Relaxed structures from a DFT study of SiH3Cl adsorbed on Ni/Si-terminated NiSi(111) precovered with 1.9 (Cp) per nm²

They can include metastable forms and reference structures, such as a clean host or a free molecule. Learned potentials proposed many of the starting structures, and made any amorphous part.

A slab (C15ClH18Ni56Si65), relaxed in rev-vdW-DF2 with the first 68 atoms held:
155
Lattice="12.7812 0 0 -2.3901 12.0786 0 0 0 27.5" pbc="T T F"
Si 12.391 1.375 6
Si 5.402 4.395 6
Si 11.195 7.415 6
Si 4.207 10.434 6
Ni 7.761 0.351 6.214
Ni 0.773 3.371 6.214
Ni 6.566 6.391 6.214
Ni -0.422 9.41 6.214
Si 2.795 2.331 6.349
Si 8.588 5.351 6.349
Si 1.6 8.37 6.349
Si 7.393 11.39 6.349
Si 8.068 2.721 6.425
Si 1.08 5.741 6.425
Si 6.873 8.76 6.425
Si -0.115 11.78 6.425
Ni 10.09 1.681 6.56
Ni 3.102 4.701 6.56
Ni 8.895 7.721 6.56
Ni 1.907 10.74 6.56
Si 5.46 0.657 6.774
Si 11.253 3.677 6.774
Si 4.265 6.697 6.774
Si 10.058 9.716 6.774
Ni 4.741 2.824 7.511
Ni 10.534 5.844 7.511
Ni 3.546 8.863 7.511
Ni 9.339 11.883 7.511
Ni 1.213 1.257 7.78
Ni 7.007 4.277 7.78
Ni 0.018 7.296 7.78
Ni 5.811 10.316 7.78
Si 7.483 0.404 8.517
Si 0.494 3.424 8.517
Si 6.288 6.443 8.517
Si -0.701 9.463 8.517
Ni 8.646 2.4 8.731
Ni 1.658 5.42 8.731
Ni 7.451 8.439 8.731
Ni 0.463 11.459 8.731
Si 10.668 1.36 8.866
Si 3.16 1.75 8.942
Si 3.68 4.379 8.866
Si 8.953 4.77 8.942
Si 9.473 7.399 8.866
Si 1.965 7.789 8.942
Si 2.485 10.419 8.866
Si 7.758 10.809 8.942
Ni 5.182 0.71 9.077
Ni 10.975 3.73 9.077
Ni 3.987 6.749 9.077
Ni 9.78 9.769 9.077
Si 6.345 2.706 9.291
Si -0.643 5.725 9.291
Si 5.15 8.745 9.291
Si -1.838 11.765 9.291
Ni -0.167 1.853 10.028
Ni 5.627 4.873 10.028
Ni -1.362 7.892 10.028
Ni 4.432 10.912 10.028
Ni 9.087 0.286 10.296
Ni 2.099 3.305 10.296
Ni 7.892 6.325 10.296
Ni 0.903 9.345 10.296
Si 8.368 2.453 11.033
Si 1.38 5.472 11.033
Si 7.173 8.492 11.033
Si 0.185 11.512 11.033
Ni 3.756 1.444 11.224
Ni 9.506 4.449 11.24
Ni 2.525 7.494 11.263
Ni 8.342 10.512 11.252
Si 5.789 0.431 11.366
Si 11.04 0.775 11.448
Si 11.509 3.385 11.413
Si 4.55 6.405 11.37
Si 9.846 6.798 11.429
Si 10.356 9.454 11.366
Si 2.846 9.867 11.403
Si 4.07 3.765 11.579
Ni -0.919 5.735 11.564
Ni 4.855 8.766 11.553
Ni -2.093 11.793 11.561
Si 1.482 1.716 11.714
Ni 6.114 2.76 11.728
Si 7.226 4.784 11.838
Si 0.242 7.766 11.817
Si 6.072 10.734 11.819
Ni 7.746 0.819 12.56
Ni 0.622 3.919 12.591
Ni 6.523 6.927 12.572
Ni -0.537 9.965 12.624
Ni 2.914 5.375 12.838
Ni 8.76 8.337 12.774
Ni 1.779 11.455 12.774
Ni 9.894 2.322 12.859
Ni 11.679 0.342 13.64
Si 3.364 1.403 13.593
Si 9.3 4.435 13.608
Si 2.194 7.469 13.638
Ni 3.332 9.523 13.597
Si 8.074 10.377 13.638
Ni 10.424 6.46 13.658
Ni 1.08 1.689 13.853
Si 4.834 5.999 13.851
Si 5.286 8.437 13.928
Si 10.619 8.818 13.94
Si 3.714 11.868 13.887
Si 7.489 2.585 13.978
Ni 4.492 3.533 13.952
Si -0.223 5.559 13.997
Si 11.828 2.659 14.066
Ni 6.868 4.786 14.14
Ni -0.093 7.795 14.06
Ni 5.718 10.671 14.077
Si -1.367 11.566 14.083
Si 9.521 0.517 14.195
Si 2.207 3.693 14.246
Si 1.171 9.823 14.209
Si 8.239 6.692 14.26
H 4.382 3.233 15.509
C 6.349 0.512 15.66
C 7.457 1.607 15.68
C 0.058 4.723 15.731
C 11.919 3.477 15.848
H 6.951 4.997 15.754
C 10.825 9.421 15.768
C -1.018 10.662 15.789
C 8.797 0.854 15.917
Si 5.39 4.473 15.942
C 1.489 4.166 15.99
C 0.429 10.095 15.952
H 5.432 0.792 16.203
H 10.911 3.718 16.223
C -1.087 8.272 16.203
C 4.653 11.347 16.161
C 0.229 8.64 16.301
H 9.883 9.54 16.323
C 6.006 11.528 16.284
H 4.603 5.647 16.431
H 4.119 10.44 16.446
H 7.283 2.302 16.511
H 2.151 4.901 16.477
H -0.19 5.454 16.524
H 11.285 7.303 16.489
H 9.471 1.353 16.629
H -1.262 11.344 16.621
C -0.062 2.541 16.709
H 1.033 8.001 16.673
H 1.054 10.661 16.659
H 6.698 10.797 16.703
C 1.228 2.922 16.792
H 12.305 1.625 17.134
H 2.018 2.375 17.311
Cl 5.734 3.559 17.852

A slab (C15ClH18Ni56Si65), relaxed in rev-vdW-DF2 with the first 68 atoms held:
155
Lattice="12.7812 0 0 -2.3901 12.0786 0 0 0 27.5" pbc="T T F"
Si 12.391 1.375 6
Si 5.402 4.395 6
Si 11.195 7.415 6
Si 4.207 10.434 6
Ni 7.761 0.351 6.214
Ni 0.773 3.371 6.214
Ni 6.566 6.391 6.214
Ni -0.422 9.41 6.214
Si 2.795 2.331 6.349
Si 8.588 5.351 6.349
Si 1.6 8.37 6.349
Si 7.393 11.39 6.349
Si 8.068 2.721 6.425
Si 1.08 5.741 6.425
Si 6.873 8.76 6.425
Si -0.115 11.78 6.425
Ni 10.09 1.681 6.56
Ni 3.102 4.701 6.56
Ni 8.895 7.721 6.56
Ni 1.907 10.74 6.56
Si 5.46 0.657 6.774
Si 11.253 3.677 6.774
Si 4.265 6.697 6.774
Si 10.058 9.716 6.774
Ni 4.741 2.824 7.511
Ni 10.534 5.844 7.511
Ni 3.546 8.863 7.511
Ni 9.339 11.883 7.511
Ni 1.213 1.257 7.78
Ni 7.007 4.277 7.78
Ni 0.018 7.296 7.78
Ni 5.811 10.316 7.78
Si 7.483 0.404 8.517
Si 0.494 3.424 8.517
Si 6.288 6.443 8.517
Si -0.701 9.463 8.517
Ni 8.646 2.4 8.731
Ni 1.658 5.42 8.731
Ni 7.451 8.439 8.731
Ni 0.463 11.459 8.731
Si 10.668 1.36 8.866
Si 3.16 1.75 8.942
Si 3.68 4.379 8.866
Si 8.953 4.77 8.942
Si 9.473 7.399 8.866
Si 1.965 7.789 8.942
Si 2.485 10.419 8.866
Si 7.758 10.809 8.942
Ni 5.182 0.71 9.077
Ni 10.975 3.73 9.077
Ni 3.987 6.749 9.077
Ni 9.78 9.769 9.077
Si 6.345 2.706 9.291
Si -0.643 5.725 9.291
Si 5.15 8.745 9.291
Si -1.838 11.765 9.291
Ni -0.167 1.853 10.028
Ni 5.627 4.873 10.028
Ni -1.362 7.892 10.028
Ni 4.432 10.912 10.028
Ni 9.087 0.286 10.296
Ni 2.099 3.305 10.296
Ni 7.892 6.325 10.296
Ni 0.903 9.345 10.296
Si 8.368 2.453 11.033
Si 1.38 5.472 11.033
Si 7.173 8.492 11.033
Si 0.185 11.512 11.033
Ni 9.527 4.474 11.248
Ni 2.546 7.467 11.227
Ni 3.734 1.456 11.262
Ni 8.33 10.512 11.274
Si 5.729 0.373 11.389
Si 11.03 0.805 11.394
Si 11.557 3.436 11.376
Si 4.064 3.781 11.421
Si 4.561 6.421 11.38
Si 10.368 9.433 11.404
Si 9.857 6.81 11.493
Si 2.857 9.806 11.453
Ni -2.131 11.788 11.545
Ni 6.087 2.72 11.566
Ni -0.893 5.769 11.603
Ni 4.89 8.756 11.56
Si 1.461 1.703 11.846
Si 7.258 4.742 11.821
Si 0.257 7.783 11.778
Si 6.04 10.781 11.821
Ni 7.635 0.888 12.613
Ni 0.676 3.898 12.617
Ni 6.464 6.929 12.614
Ni -0.482 9.958 12.559
Ni 9.937 2.376 12.764
Ni 2.95 5.329 12.766
Ni 8.77 8.423 12.8
Ni 1.751 11.338 12.812
Ni 11.499 0.416 13.582
Ni 4.624 3.372 13.627
Si 9.249 4.444 13.643
Si 2.236 7.358 13.632
Si 7.988 10.454 13.649
Si 3.429 1.341 13.657
Ni 10.444 6.482 13.733
Ni 3.454 9.407 13.661
Si 11.845 2.73 13.922
Si 4.837 5.733 13.927
Si -1.72 11.414 13.896
Si 3.629 11.781 13.936
Ni 6.915 4.74 14.048
Ni -0.099 7.775 13.962
Si 10.704 8.877 14.021
Ni 1.093 1.597 14.09
Si 6.791 2.507 14.052
Si -0.14 5.553 14.098
Si 5.618 8.537 14.056
Ni 5.699 10.776 14.069
Si 9.339 0.739 14.193
Si 2.407 3.65 14.191
Si 8.205 6.75 14.199
Si 1.232 9.582 14.218
C 12.027 3.345 15.741
C 5.034 6.372 15.742
C 6.213 0.335 15.751
C 7.137 1.585 15.762
C 0.206 4.569 15.765
C 5.974 7.613 15.757
C 8.589 1.031 15.93
C 1.641 3.966 15.92
C 7.421 7.046 15.925
H 0.113 11.312 15.96
C 0.088 2.18 16.201
C 5.906 5.223 16.181
C 4.701 11.273 16.197
H 5.271 0.454 16.307
C 1.41 2.524 16.298
H 11.083 3.495 16.285
C 7.222 5.596 16.281
H 4.097 6.5 16.304
C 6.014 11.656 16.292
H 12.451 1.22 16.506
H 5.503 4.251 16.468
H 4.302 10.303 16.496
H 9.211 1.606 16.633
H 6.89 2.256 16.604
H 2.281 4.527 16.618
H -0.017 5.236 16.615
H 8.049 7.615 16.627
H 5.734 8.283 16.601
H 2.191 1.878 16.701
H 8.026 4.961 16.659
H 6.823 11.03 16.672
H -0.551 9.267 17.192
Si 0.336 10.456 17.164
H 1.766 10.102 17.376
Cl -0.205 11.681 18.787

A slab (C15ClH18Ni56Si65), relaxed in rev-vdW-DF2 with the first 68 atoms held:
155
Lattice="12.7812 0 0 -2.3901 12.0786 0 0 0 27.5" pbc="T T F"
Si 12.391 1.375 6
Si 5.402 4.395 6
Si 11.195 7.415 6
Si 4.207 10.434 6
Ni 7.761 0.351 6.214
Ni 0.773 3.371 6.214
Ni 6.566 6.391 6.214
Ni -0.422 9.41 6.214
Si 2.795 2.331 6.349
Si 8.588 5.351 6.349
Si 1.6 8.37 6.349
Si 7.393 11.39 6.349
Si 8.068 2.721 6.425
Si 1.08 5.741 6.425
Si 6.873 8.76 6.425
Si -0.115 11.78 6.425
Ni 10.09 1.681 6.56
Ni 3.102 4.701 6.56
Ni 8.895 7.721 6.56
Ni 1.907 10.74 6.56
Si 5.46 0.657 6.774
Si 11.253 3.677 6.774
Si 4.265 6.697 6.774
Si 10.058 9.716 6.774
Ni 4.741 2.824 7.511
Ni 10.534 5.844 7.511
Ni 3.546 8.863 7.511
Ni 9.339 11.883 7.511
Ni 1.213 1.257 7.78
Ni 7.007 4.277 7.78
Ni 0.018 7.296 7.78
Ni 5.811 10.316 7.78
Si 7.483 0.404 8.517
Si 0.494 3.424 8.517
Si 6.288 6.443 8.517
Si -0.701 9.463 8.517
Ni 8.646 2.4 8.731
Ni 1.658 5.42 8.731
Ni 7.451 8.439 8.731
Ni 0.463 11.459 8.731
Si 10.668 1.36 8.866
Si 3.16 1.75 8.942
Si 3.68 4.379 8.866
Si 8.953 4.77 8.942
Si 9.473 7.399 8.866
Si 1.965 7.789 8.942
Si 2.485 10.419 8.866
Si 7.758 10.809 8.942
Ni 5.182 0.71 9.077
Ni 10.975 3.73 9.077
Ni 3.987 6.749 9.077
Ni 9.78 9.769 9.077
Si 6.345 2.706 9.291
Si -0.643 5.725 9.291
Si 5.15 8.745 9.291
Si -1.838 11.765 9.291
Ni -0.167 1.853 10.028
Ni 5.627 4.873 10.028
Ni -1.362 7.892 10.028
Ni 4.432 10.912 10.028
Ni 9.087 0.286 10.296
Ni 2.099 3.305 10.296
Ni 7.892 6.325 10.296
Ni 0.903 9.345 10.296
Si 8.368 2.453 11.033
Si 1.38 5.472 11.033
Si 7.173 8.492 11.033
Si 0.185 11.512 11.033
Ni 9.529 4.441 11.211
Ni 3.732 1.459 11.26
Ni 2.558 7.489 11.277
Ni 8.328 10.512 11.267
Si 5.739 0.401 11.389
Si 11.055 0.763 11.408
Si 11.562 3.412 11.364
Si 4.587 6.417 11.392
Si 10.328 9.428 11.41
Si 2.847 9.856 11.409
Si 4.061 3.795 11.458
Si 9.839 6.799 11.479
Ni 6.1 2.756 11.604
Ni -0.912 5.748 11.581
Ni 4.863 8.766 11.554
Ni -2.101 11.778 11.567
Si 0.27 7.752 11.732
Si 1.458 1.729 11.817
Si 7.248 4.771 11.807
Si 6.056 10.765 11.853
Ni 7.633 0.879 12.629
Ni 0.663 3.92 12.622
Ni 6.531 6.928 12.561
Ni -0.557 9.949 12.604
Ni 9.957 2.312 12.735
Ni 2.993 5.387 12.81
Ni 8.762 8.367 12.833
Ni 1.718 11.379 12.792
Ni 11.591 0.387 13.621
Si 3.434 1.392 13.642
Si 9.455 4.412 13.562
Ni 3.291 9.421 13.595
Ni 4.606 3.432 13.687
Ni 10.44 6.449 13.729
Si 2.145 7.395 13.66
Si 8.032 10.437 13.663
Si 11.819 2.73 13.943
Ni -0.131 7.719 13.881
Si 5.28 8.387 13.909
Si 3.628 11.72 13.931
Ni 1.112 1.742 14.038
Si 4.91 5.881 13.981
Si -1.405 11.594 13.997
Si 6.634 2.416 14.107
Ni 6.871 4.748 14.091
Si -0.2 5.518 14.092
Si 10.639 8.764 14.071
Ni 5.691 10.649 14.101
Si 9.363 0.669 14.187
Si 2.385 3.733 14.212
Si 8.224 6.636 14.211
Si 1.093 9.709 14.243
H 8.03 3.745 14.506
C -1.074 10.779 15.736
C 6.194 0.247 15.757
C 7.108 1.503 15.777
C 12.021 3.349 15.767
C 0.175 4.592 15.783
C 8.57 0.954 15.913
C 1.623 4.031 15.946
C 10.772 9.547 15.859
C 0.358 10.205 15.974
C 0.117 2.203 16.198
C 4.689 11.188 16.194
H 5.252 0.365 16.312
C 1.43 2.581 16.3
H 11.084 3.472 16.331
Si 6.723 5.463 16.287
H 9.774 9.787 16.257
C 6.002 11.577 16.277
H 12.498 1.227 16.477
H 4.305 10.214 16.499
H 1.023 10.923 16.479
H -1.3 11.516 16.529
H 9.185 1.528 16.623
H 6.869 2.16 16.63
H 2.263 4.598 16.637
H -0.068 5.27 16.62
H 6.391 6.887 16.636
H 2.24 1.95 16.672
C -1.206 8.579 16.678
H 6.812 10.957 16.664
C 0.09 8.945 16.75
H 7.938 5.08 17.083
H 11.154 7.66 17.09
H 0.88 8.371 17.238
Cl 5.203 4.376 17.353

A slab (C15ClH18Ni56Si65), relaxed in rev-vdW-DF2 with the first 68 atoms held:
155
Lattice="12.7812 0 0 -2.3901 12.0786 0 0 0 27.5" pbc="T T F"
Si 12.391 1.375 6
Si 5.402 4.395 6
Si 11.195 7.415 6
Si 4.207 10.434 6
Ni 7.761 0.351 6.214
Ni 0.773 3.371 6.214
Ni 6.566 6.391 6.214
Ni -0.422 9.41 6.214
Si 2.795 2.331 6.349
Si 8.588 5.351 6.349
Si 1.6 8.37 6.349
Si 7.393 11.39 6.349
Si 8.068 2.721 6.425
Si 1.08 5.741 6.425
Si 6.873 8.76 6.425
Si -0.115 11.78 6.425
Ni 10.09 1.681 6.56
Ni 3.102 4.701 6.56
Ni 8.895 7.721 6.56
Ni 1.907 10.74 6.56
Si 5.46 0.657 6.774
Si 11.253 3.677 6.774
Si 4.265 6.697 6.774
Si 10.058 9.716 6.774
Ni 4.741 2.824 7.511
Ni 10.534 5.844 7.511
Ni 3.546 8.863 7.511
Ni 9.339 11.883 7.511
Ni 1.213 1.257 7.78
Ni 7.007 4.277 7.78
Ni 0.018 7.296 7.78
Ni 5.811 10.316 7.78
Si 7.483 0.404 8.517
Si 0.494 3.424 8.517
Si 6.288 6.443 8.517
Si -0.701 9.463 8.517
Ni 8.646 2.4 8.731
Ni 1.658 5.42 8.731
Ni 7.451 8.439 8.731
Ni 0.463 11.459 8.731
Si 10.668 1.36 8.866
Si 3.16 1.75 8.942
Si 3.68 4.379 8.866
Si 8.953 4.77 8.942
Si 9.473 7.399 8.866
Si 1.965 7.789 8.942
Si 2.485 10.419 8.866
Si 7.758 10.809 8.942
Ni 5.182 0.71 9.077
Ni 10.975 3.73 9.077
Ni 3.987 6.749 9.077
Ni 9.78 9.769 9.077
Si 6.345 2.706 9.291
Si -0.643 5.725 9.291
Si 5.15 8.745 9.291
Si -1.838 11.765 9.291
Ni -0.167 1.853 10.028
Ni 5.627 4.873 10.028
Ni -1.362 7.892 10.028
Ni 4.432 10.912 10.028
Ni 9.087 0.286 10.296
Ni 2.099 3.305 10.296
Ni 7.892 6.325 10.296
Ni 0.903 9.345 10.296
Si 8.368 2.453 11.033
Si 1.38 5.472 11.033
Si 7.173 8.492 11.033
Si 0.185 11.512 11.033
Ni 9.531 4.449 11.23
Ni 3.729 1.448 11.251
Ni 2.555 7.492 11.27
Ni 8.33 10.511 11.266
Si 5.745 0.4 11.391
Si 11.05 0.763 11.411
Si 11.547 3.406 11.377
Si 4.578 6.409 11.404
Si 10.315 9.413 11.423
Si 2.843 9.861 11.409
Si 4.063 3.784 11.493
Si 9.838 6.79 11.483
Ni 4.855 8.769 11.548
Ni 6.091 2.742 11.602
Ni -0.903 5.744 11.568
Ni -2.102 11.77 11.565
Si 0.273 7.748 11.728
Si 1.459 1.723 11.817
Si 7.242 4.758 11.773
Si 6.06 10.757 11.846
Ni 6.511 6.931 12.543
Ni 7.654 0.868 12.612
Ni 0.663 3.909 12.617
Ni -0.557 9.936 12.595
Ni 9.932 2.308 12.762
Ni 2.981 5.396 12.803
Ni 1.724 11.393 12.8
Ni 8.748 8.33 12.859
Ni 11.597 0.365 13.609
Si 3.444 1.413 13.64
Si 9.213 4.33 13.637
Ni 3.286 9.449 13.597
Ni 4.647 3.451 13.733
Ni 10.427 6.371 13.703
Si 2.159 7.405 13.655
Si 8.025 10.407 13.663
Si 11.812 2.721 13.929
Ni -0.129 7.697 13.876
Si 5.255 8.376 13.892
Si 3.646 11.766 13.92
Ni 1.11 1.733 14.039
Ni 6.885 4.745 13.957
Si 4.918 5.856 14.016
Si -1.397 11.582 13.987
Si 6.843 2.523 14.094
Si -0.201 5.494 14.084
Si 10.635 8.71 14.055
Ni 5.679 10.639 14.089
Si 9.384 0.623 14.181
Si 2.408 3.729 14.201
Si 8.205 6.554 14.221
Si 1.089 9.703 14.232
C 6.224 0.315 15.736
C -1.089 10.746 15.723
C 7.187 1.535 15.759
C 12.016 3.338 15.752
C 0.18 4.575 15.775
C 10.766 9.507 15.84
C 8.62 0.927 15.913
C 1.626 4.002 15.933
C 0.347 10.182 15.966
C 0.105 2.18 16.166
H 9.765 9.74 16.237
C 4.671 11.225 16.19
H 5.28 0.467 16.28
C 1.424 2.545 16.264
H 11.083 3.462 16.321
C 5.996 11.561 16.283
H 12.479 1.206 16.443
H 4.247 10.265 16.487
H 1.007 10.904 16.474
H -1.326 11.476 16.52
H 9.262 1.483 16.614
H 2.226 1.902 16.633
H 6.967 2.203 16.61
H 2.253 4.556 16.647
H -0.058 5.249 16.616
C -1.208 8.543 16.66
C 0.085 8.917 16.736
H 6.778 10.907 16.672
H 3.551 7.837 16.882
H 11.158 7.618 17.065
H 4.609 5.652 17.229
H 0.879 8.344 17.22
Cl 6.429 7.929 17.352
Si 4.564 7.073 17.663
H 4.276 7.172 19.121

A slab (C15ClH18Ni56Si65), relaxed in rev-vdW-DF2 with the first 68 atoms held:
155
Lattice="12.7812 0 0 -2.3901 12.0786 0 0 0 27.5" pbc="T T F"
Si 12.391 1.375 6
Si 5.402 4.395 6
Si 11.195 7.415 6
Si 4.207 10.434 6
Ni 7.761 0.351 6.214
Ni 0.773 3.371 6.214
Ni 6.566 6.391 6.214
Ni -0.422 9.41 6.214
Si 2.795 2.331 6.349
Si 8.588 5.351 6.349
Si 1.6 8.37 6.349
Si 7.393 11.39 6.349
Si 8.068 2.721 6.425
Si 1.08 5.741 6.425
Si 6.873 8.76 6.425
Si -0.115 11.78 6.425
Ni 10.09 1.681 6.56
Ni 3.102 4.701 6.56
Ni 8.895 7.721 6.56
Ni 1.907 10.74 6.56
Si 5.46 0.657 6.774
Si 11.253 3.677 6.774
Si 4.265 6.697 6.774
Si 10.058 9.716 6.774
Ni 4.741 2.824 7.511
Ni 10.534 5.844 7.511
Ni 3.546 8.863 7.511
Ni 9.339 11.883 7.511
Ni 1.213 1.257 7.78
Ni 7.007 4.277 7.78
Ni 0.018 7.296 7.78
Ni 5.811 10.316 7.78
Si 7.483 0.404 8.517
Si 0.494 3.424 8.517
Si 6.288 6.443 8.517
Si -0.701 9.463 8.517
Ni 8.646 2.4 8.731
Ni 1.658 5.42 8.731
Ni 7.451 8.439 8.731
Ni 0.463 11.459 8.731
Si 10.668 1.36 8.866
Si 3.16 1.75 8.942
Si 3.68 4.379 8.866
Si 8.953 4.77 8.942
Si 9.473 7.399 8.866
Si 1.965 7.789 8.942
Si 2.485 10.419 8.866
Si 7.758 10.809 8.942
Ni 5.182 0.71 9.077
Ni 10.975 3.73 9.077
Ni 3.987 6.749 9.077
Ni 9.78 9.769 9.077
Si 6.345 2.706 9.291
Si -0.643 5.725 9.291
Si 5.15 8.745 9.291
Si -1.838 11.765 9.291
Ni -0.167 1.853 10.028
Ni 5.627 4.873 10.028
Ni -1.362 7.892 10.028
Ni 4.432 10.912 10.028
Ni 9.087 0.286 10.296
Ni 2.099 3.305 10.296
Ni 7.892 6.325 10.296
Ni 0.903 9.345 10.296
Si 8.368 2.453 11.033
Si 1.38 5.472 11.033
Si 7.173 8.492 11.033
Si 0.185 11.512 11.033
Ni 9.531 4.449 11.23
Ni 3.729 1.448 11.251
Ni 2.555 7.492 11.271
Ni 8.33 10.511 11.266
Si 5.745 0.4 11.391
Si 11.05 0.763 11.411
Si 11.547 3.406 11.377
Si 4.578 6.408 11.404
Si 10.315 9.413 11.423
Si 2.843 9.861 11.41
Si 4.063 3.785 11.493
Si 9.838 6.79 11.483
Ni 4.854 8.768 11.547
Ni 6.091 2.742 11.602
Ni -0.903 5.744 11.568
Ni -2.102 11.77 11.565
Si 0.273 7.749 11.728
Si 1.459 1.723 11.817
Si 7.242 4.758 11.772
Si 6.06 10.757 11.846
Ni 6.511 6.931 12.543
Ni 7.654 0.868 12.611
Ni 0.663 3.909 12.617
Ni -0.557 9.936 12.595
Ni 9.932 2.308 12.762
Ni 2.981 5.396 12.803
Ni 1.724 11.394 12.8
Ni 8.749 8.331 12.859
Ni 11.597 0.365 13.609
Si 3.445 1.413 13.64
Si 9.212 4.329 13.637
Ni 3.286 9.45 13.598
Ni 4.646 3.452 13.733
Ni 10.427 6.371 13.703
Si 2.158 7.406 13.655
Si 8.024 10.407 13.663
Si 11.812 2.721 13.929
Ni -0.129 7.697 13.876
Si 5.255 8.377 13.892
Si 3.646 11.766 13.921
Ni 1.11 1.733 14.039
Ni 6.885 4.745 13.957
Si 4.918 5.857 14.018
Si -1.397 11.583 13.987
Si 6.842 2.524 14.093
Si -0.2 5.495 14.084
Si 10.635 8.711 14.056
Ni 5.68 10.64 14.089
Si 9.384 0.624 14.181
Si 2.408 3.73 14.201
Si 8.206 6.553 14.217
Si 1.089 9.703 14.232
C 6.224 0.317 15.736
C -1.088 10.747 15.723
C 7.187 1.537 15.758
C 12.017 3.339 15.752
C 0.181 4.576 15.775
C 10.765 9.508 15.84
C 8.621 0.93 15.912
C 1.626 4.003 15.933
C 0.347 10.182 15.965
C 0.105 2.18 16.166
H 9.765 9.742 16.237
C 4.672 11.227 16.191
H 5.281 0.469 16.28
C 1.424 2.546 16.264
H 11.083 3.463 16.321
C 5.997 11.565 16.284
H 12.48 1.207 16.443
H 4.247 10.268 16.487
H 1.007 10.905 16.474
H -1.325 11.477 16.519
H 9.262 1.487 16.612
H 2.226 1.903 16.633
H 6.967 2.206 16.609
H 2.254 4.557 16.646
H -0.057 5.25 16.615
C -1.209 8.545 16.661
C 0.085 8.919 16.737
H 6.779 10.911 16.673
H 3.624 7.866 16.896
H 11.157 7.62 17.067
H 4.676 5.677 17.249
H 0.879 8.345 17.221
Cl 6.51 7.947 17.322
Si 4.644 7.103 17.669
H 4.381 7.219 19.131

A slab (C15ClH18Ni56Si65), relaxed in rev-vdW-DF2 with the first 68 atoms held:
155
Lattice="12.7812 0 0 -2.3901 12.0786 0 0 0 27.5" pbc="T T F"
Si 12.391 1.375 6
Si 5.402 4.395 6
Si 11.195 7.415 6
Si 4.207 10.434 6
Ni 7.761 0.351 6.214
Ni 0.773 3.371 6.214
Ni 6.566 6.391 6.214
Ni -0.422 9.41 6.214
Si 2.795 2.331 6.349
Si 8.588 5.351 6.349
Si 1.6 8.37 6.349
Si 7.393 11.39 6.349
Si 8.068 2.721 6.425
Si 1.08 5.741 6.425
Si 6.873 8.76 6.425
Si -0.115 11.78 6.425
Ni 10.09 1.681 6.56
Ni 3.102 4.701 6.56
Ni 8.895 7.721 6.56
Ni 1.907 10.74 6.56
Si 5.46 0.657 6.774
Si 11.253 3.677 6.774
Si 4.265 6.697 6.774
Si 10.058 9.716 6.774
Ni 4.741 2.824 7.511
Ni 10.534 5.844 7.511
Ni 3.546 8.863 7.511
Ni 9.339 11.883 7.511
Ni 1.213 1.257 7.78
Ni 7.007 4.277 7.78
Ni 0.018 7.296 7.78
Ni 5.811 10.316 7.78
Si 7.483 0.404 8.517
Si 0.494 3.424 8.517
Si 6.288 6.443 8.517
Si -0.701 9.463 8.517
Ni 8.646 2.4 8.731
Ni 1.658 5.42 8.731
Ni 7.451 8.439 8.731
Ni 0.463 11.459 8.731
Si 10.668 1.36 8.866
Si 3.16 1.75 8.942
Si 3.68 4.379 8.866
Si 8.953 4.77 8.942
Si 9.473 7.399 8.866
Si 1.965 7.789 8.942
Si 2.485 10.419 8.866
Si 7.758 10.809 8.942
Ni 5.182 0.71 9.077
Ni 10.975 3.73 9.077
Ni 3.987 6.749 9.077
Ni 9.78 9.769 9.077
Si 6.345 2.706 9.291
Si -0.643 5.725 9.291
Si 5.15 8.745 9.291
Si -1.838 11.765 9.291
Ni -0.167 1.853 10.028
Ni 5.627 4.873 10.028
Ni -1.362 7.892 10.028
Ni 4.432 10.912 10.028
Ni 9.087 0.286 10.296
Ni 2.099 3.305 10.296
Ni 7.892 6.325 10.296
Ni 0.903 9.345 10.296
Si 8.368 2.453 11.033
Si 1.38 5.472 11.033
Si 7.173 8.492 11.033
Si 0.185 11.512 11.033
Ni 9.53 4.449 11.231
Ni 3.729 1.448 11.25
Ni 2.555 7.491 11.27
Ni 8.33 10.511 11.266
Si 5.745 0.4 11.392
Si 11.049 0.763 11.412
Si 11.547 3.406 11.377
Si 4.577 6.408 11.404
Si 10.315 9.413 11.423
Si 2.844 9.861 11.411
Si 4.063 3.785 11.495
Si 9.837 6.79 11.483
Ni 6.091 2.743 11.602
Ni -0.903 5.744 11.567
Ni 4.856 8.769 11.552
Ni -2.102 11.771 11.565
Si 0.272 7.749 11.728
Si 1.46 1.723 11.817
Si 7.241 4.76 11.778
Si 6.061 10.757 11.846
Ni 6.508 6.93 12.542
Ni 7.654 0.869 12.613
Ni 0.662 3.91 12.616
Ni -0.558 9.937 12.595
Ni 9.932 2.309 12.763
Ni 2.983 5.397 12.804
Ni 1.724 11.395 12.8
Ni 8.749 8.331 12.855
Ni 11.598 0.366 13.61
Si 3.446 1.415 13.64
Si 9.212 4.333 13.638
Ni 3.287 9.45 13.6
Ni 4.647 3.455 13.736
Ni 10.425 6.374 13.703
Si 2.158 7.406 13.654
Si 8.03 10.408 13.665
Si 11.812 2.723 13.93
Ni -0.13 7.699 13.875
Si 5.252 8.373 13.904
Si 3.648 11.764 13.922
Ni 1.11 1.735 14.037
Ni 6.885 4.748 13.965
Si 4.917 5.859 14.032
Si -1.397 11.584 13.988
Si 6.841 2.525 14.096
Si -0.203 5.496 14.083
Si 10.631 8.712 14.06
Ni 5.683 10.638 14.087
Si 9.384 0.622 14.18
Si 2.406 3.731 14.201
Si 8.202 6.56 14.226
Si 1.088 9.704 14.231
C 6.229 0.312 15.74
C -1.084 10.749 15.723
C 7.189 1.536 15.76
C 12.015 3.342 15.754
C 0.179 4.579 15.775
C 10.77 9.511 15.841
C 8.623 0.932 15.912
C 1.625 4.007 15.933
C 0.351 10.185 15.965
C 0.104 2.185 16.171
H 9.773 9.745 16.241
C 4.679 11.226 16.199
H 5.285 0.464 16.283
C 1.423 2.551 16.268
H 11.081 3.467 16.321
C 6.003 11.567 16.288
H 12.48 1.21 16.446
H 4.26 10.264 16.497
H 1.012 10.906 16.473
H -1.32 11.48 16.52
H 9.267 1.491 16.607
H 2.224 1.908 16.636
H 6.969 2.203 16.612
H 2.254 4.564 16.642
H -0.058 5.255 16.614
C -1.204 8.547 16.66
C 0.09 8.92 16.736
H 6.79 10.916 16.672
H 11.162 7.621 17.063
H 0.884 8.344 17.216
Cl 7.605 8.252 17.625
H 9.09 5.765 17.806
H 6.683 5.557 18.213
Si 7.899 6.374 18.456
H 8.132 6.557 19.913
